Relaxed crystal structures

Tl3BS3 (R3m), relaxed in r2SCAN+rVV10:
{"group": "R3m", "cell": {"a": 9.589, "c": 6.676}, "sites": [["Tl", "9b", 0.7998, 0.2002, 0.88], ["B", "3a", 0, 0, 0.0071], ["S", "9b", 0.1098, 0.8902, 0.0003]]}

La3AsS3 (R3c), relaxed in r2SCAN+rVV10:
{"group": "R3c", "cell": {"a": 12.453, "c": 7.687}, "sites": [["La", "18b", 0.8333, 0.0409, 0.4167], ["As", "6a", 0, 0, 0.1544], ["S", "18b", 0.8844, 0.2646, 0.6168]]}

La3SbS3 (R3c), relaxed in r2SCAN+rVV10:
{"group": "R3c", "cell": {"a": 12.568, "c": 7.948}, "sites": [["La", "18b", 0.828, 0.0467, 0.4167], ["Sb", "6a", 0, 0, 0.1565], ["S", "18b", 0.8848, 0.2654, 0.6195]]}

La3SbS3 (P213), relaxed in r2SCAN+rVV10:
{"group": "P2_13", "cell": {"a": 9.02}, "sites": [["La", "12b", 0.3812, 0.0027, 0.2432], ["Sb", "4a", 0.0769, 0.0769, 0.0769], ["S", "4a", 0.3256, 0.3256, 0.3256], ["S", "4a", 0.5714, 0.5714, 0.5714], ["S", "4a", 0.8182, 0.8182, 0.8182]]}

Ac3SbS3 (R3c), relaxed in r2SCAN+rVV10:
{"group": "R3c", "cell": {"a": 12.986, "c": 8.25}, "sites": [["Ac", "18b", 0.829, 0.0467, 0.4167], ["Sb", "6a", 0, 0, 0.157], ["S", "18b", 0.8862, 0.2657, 0.6199]]}

Y3AsS3 (R3c), relaxed in r2SCAN:
{"group": "R3c", "cell": {"a": 11.981, "c": 7.287}, "sites": [["Y", "18b", 0.8335, 0.0379, 0.4167], ["As", "6a", 0, 0, 0.1525], ["S", "18b", 0.8807, 0.2536, 0.62]]}

La3AsS3 (P2221), relaxed in r2SCAN+rVV10:
{"group": "P222_1", "cell": {"a": 8.832, "b": 8.819, "c": 8.837}, "sites": [["La", "2a", 0.3733, 0, 0], ["La", "2b", 0.1276, 0.5, 0], ["La", "2c", 0, 0.8761, 0.25], ["La", "2d", 0.5, 0.6258, 0.25], ["La", "4e", 0.2481, 0.2486, 0.3737], ["As", "4e", 0.079, 0.1743, 0.0776], ["S", "4e", 0.5702, 0.6731, 0.5732], ["S", "4e", 0.3289, 0.9228, 0.3255], ["S", "4e", 0.8191, 0.4285, 0.8229]]}

La3AsS3 (C2), relaxed in r2SCAN+rVV10:
{"group": "I2", "cell": {"a": 8.818, "b": 8.826, "c": 8.838, "beta": 89.52}, "sites": [["La", "2a", 0, 0.375, 0], ["La", "2b", 0, 0.6274, 0.5], ["La", "4c", 0.1235, 0.0008, 0.2501], ["La", "4c", 0.7505, 0.2516, 0.3736], ["As", "4c", 0.8269, 0.0779, 0.0777], ["S", "4c", 0.3255, 0.4275, 0.9284], ["S", "4c", 0.0749, 0.3256, 0.3246], ["S", "4c", 0.5738, 0.1768, 0.6758]]}

La3AsS3 (Cc), relaxed in r2SCAN+rVV10:
{"group": "Cc", "cell": {"a": 8.833, "b": 12.524, "c": 7.632, "beta": 125.36}, "sites": [["La", "4a", 0.9375, 0.1881, 0.375], ["La", "4a", 0.3131, 0.9378, 0.626], ["La", "4a", 0.7501, 0.8754, 0.2501], ["As", "4a", 0.5772, 0.0774, 0.0006], ["S", "4a", 0.0025, -0.0015, 0.1486], ["S", "4a", 0.6015, 0.251, 0.3556], ["S", "4a", 0.821, 0.6757, 0.4953]]}

La3AsS3 (Pnma), relaxed in r2SCAN+rVV10:
{"group": "Pnma", "cell": {"a": 12.083, "b": 4.212, "c": 14.765}, "sites": [["La", "4c", 0.7407, 0.25, 0.6523], ["La", "4c", 0.4354, 0.25, 0.1108], ["La", "4c", 0.397, 0.25, 0.6017], ["S", "4c", 0.2309, 0.25, 0.2007], ["S", "4c", 0.1545, 0.25, 0.4868], ["S", "4c", 0.4757, 0.25, 0.794], ["As", "4c", 0.4264, 0.25, 0.4009]]}
